Relaxed surfaces of Ir2GaAs (Pmn21)

Miller indices refer to the conventional cell with roughly a = 3.5 Å, b = 5.6 Å, c = 6.3 Å. A slab's termination, or an adsorbate's site, needn't be the most stable one. Unless it was free, the lattice is the bulk crystal's, which may come from another functional.

A (101) slab (6 As, 6 Ga and 12 Ir atoms), relaxed in RPBE with the first 14 atoms held:
24
Lattice="5.6424 0 0 0 7.2946 0 0 0 22.7806" pbc="T T F"
As 3.196 1.452 5.976
As 2.446 5.099 5.976
Ir 1.356 2.981 6.918
Ir 4.287 6.628 6.918
Ir 4.106 3.51 7.125
Ir 1.537 7.157 7.125
Ga 5.323 1.416 8.01
Ga 0.32 5.063 8.01
As 2.426 3.153 9.086
As 3.216 6.8 9.086
Ir 1.426 1.045 9.985
Ir 4.216 4.693 9.985
Ir 4.18 1.528 10.267
Ir 1.462 5.175 10.267
Ga 0.268 3.117 11.188
Ga 5.374 6.764 11.188
As 2.461 1.21 12.313
As 3.181 4.857 12.313
Ir 4.249 2.734 13.136
Ir 1.393 6.381 13.136
Ir 1.478 3.29 13.346
Ir 4.164 6.937 13.346
Ga 0.346 1.186 14.123
Ga 5.296 4.833 14.123

A (101) slab with C added as an adsorbate (6 As, 1 C, 6 Ga and 12 Ir atoms), relaxed in RPBE with the first 14 atoms held:
25
Lattice="5.6424 0 0 0 7.2946 0 0 0 22.7806" pbc="T T F"
Ga 0.345 1.169 6.153
Ga 5.298 4.816 6.153
Ir 1.483 3.273 6.922
Ir 4.16 6.92 6.922
Ir 4.253 2.72 7.148
Ir 1.389 6.367 7.148
As 2.462 1.196 7.965
As 3.18 4.843 7.965
Ga 0.289 3.118 9.086
Ga 5.353 6.765 9.086
Ir 4.18 1.528 10.014
Ir 1.462 5.175 10.014
Ir 1.426 1.045 10.296
Ir 4.216 4.693 10.296
As 2.437 3.133 11.222
As 3.168 6.807 11.251
Ga 0.395 5.244 12.134
Ga 5.262 1.39 12.363
Ir 1.566 7.28 13.186
Ir 3.789 3.312 13.352
Ir 4.263 6.277 13.57
Ir 0.997 3.305 13.682
C 5.154 4.518 14.037
As 3.243 1.209 14.497
As 2.165 5.338 14.646

A (101) slab with C added as an adsorbate (6 As, 1 C, 6 Ga and 12 Ir atoms), relaxed in RPBE with the first 14 atoms held:
25
Lattice="5.6424 0 0 0 7.2946 0 0 0 22.7806" pbc="T T F"
Ga 0.345 1.169 6.153
Ga 5.298 4.816 6.153
Ir 1.483 3.273 6.922
Ir 4.16 6.92 6.922
Ir 4.253 2.72 7.148
Ir 1.389 6.367 7.148
As 2.462 1.196 7.965
As 3.18 4.843 7.965
Ga 0.289 3.118 9.086
Ga 5.353 6.765 9.086
Ir 4.18 1.528 10.014
Ir 1.462 5.175 10.014
Ir 1.426 1.045 10.296
Ir 4.216 4.693 10.296
As 2.46 3.155 11.201
As 3.109 6.773 11.248
Ga 5.361 1.331 12.207
Ga 0.311 5.084 12.214
Ir 4.132 3.458 13.184
Ir 1.429 7.138 13.296
Ir 1.312 2.931 13.357
Ir 4.209 6.606 13.479
C 3.522 4.946 14.192
As 3.129 1.427 14.336
As 1.608 5.062 14.711

A (101) slab with C added as an adsorbate (6 As, 1 C, 6 Ga and 12 Ir atoms), relaxed in RPBE with the first 14 atoms held:
25
Lattice="5.6424 0 0 0 7.2946 0 0 0 22.7806" pbc="T T F"
Ga 0.345 1.169 6.153
Ga 5.298 4.816 6.153
Ir 1.483 3.273 6.922
Ir 4.16 6.92 6.922
Ir 4.253 2.72 7.148
Ir 1.389 6.367 7.148
As 2.462 1.196 7.965
As 3.18 4.843 7.965
Ga 0.289 3.118 9.086
Ga 5.353 6.765 9.086
Ir 4.18 1.528 10.014
Ir 1.462 5.175 10.014
Ir 1.426 1.045 10.296
Ir 4.216 4.693 10.296
As 2.456 3.149 11.191
As 3.171 6.797 11.173
Ga 5.333 1.478 12.285
Ga 0.399 5.04 12.253
Ir 1.54 7.165 13.119
Ir 4.331 6.62 13.297
Ir 4.332 3.596 13.52
Ir 1.567 2.932 13.579
As 2.529 5.249 14.429
As 3.21 1.231 14.49
C 0.043 3.17 14.665

A (101) slab (6 As, 6 Ga and 12 Ir atoms), relaxed in RPBE with the first 14 atoms held:
24
Lattice="5.6424 0 0 0 7.2946 0 0 0 22.7806" pbc="T T F"
Ga 0.345 1.169 6.153
Ga 5.298 4.816 6.153
Ir 1.483 3.273 6.922
Ir 4.16 6.92 6.922
Ir 4.253 2.72 7.148
Ir 1.389 6.367 7.148
As 2.462 1.196 7.965
As 3.18 4.843 7.965
Ga 0.289 3.118 9.086
Ga 5.353 6.765 9.086
Ir 4.18 1.528 10.014
Ir 1.462 5.175 10.014
Ir 1.426 1.045 10.296
Ir 4.216 4.693 10.296
As 2.483 3.149 11.192
As 3.158 6.796 11.191
Ga 5.311 1.403 12.273
Ga 0.329 5.049 12.273
Ir 4.118 3.504 13.169
Ir 1.521 7.149 13.168
Ir 1.375 2.956 13.344
Ir 4.266 6.607 13.343
As 3.208 1.433 14.311
As 2.433 5.078 14.31
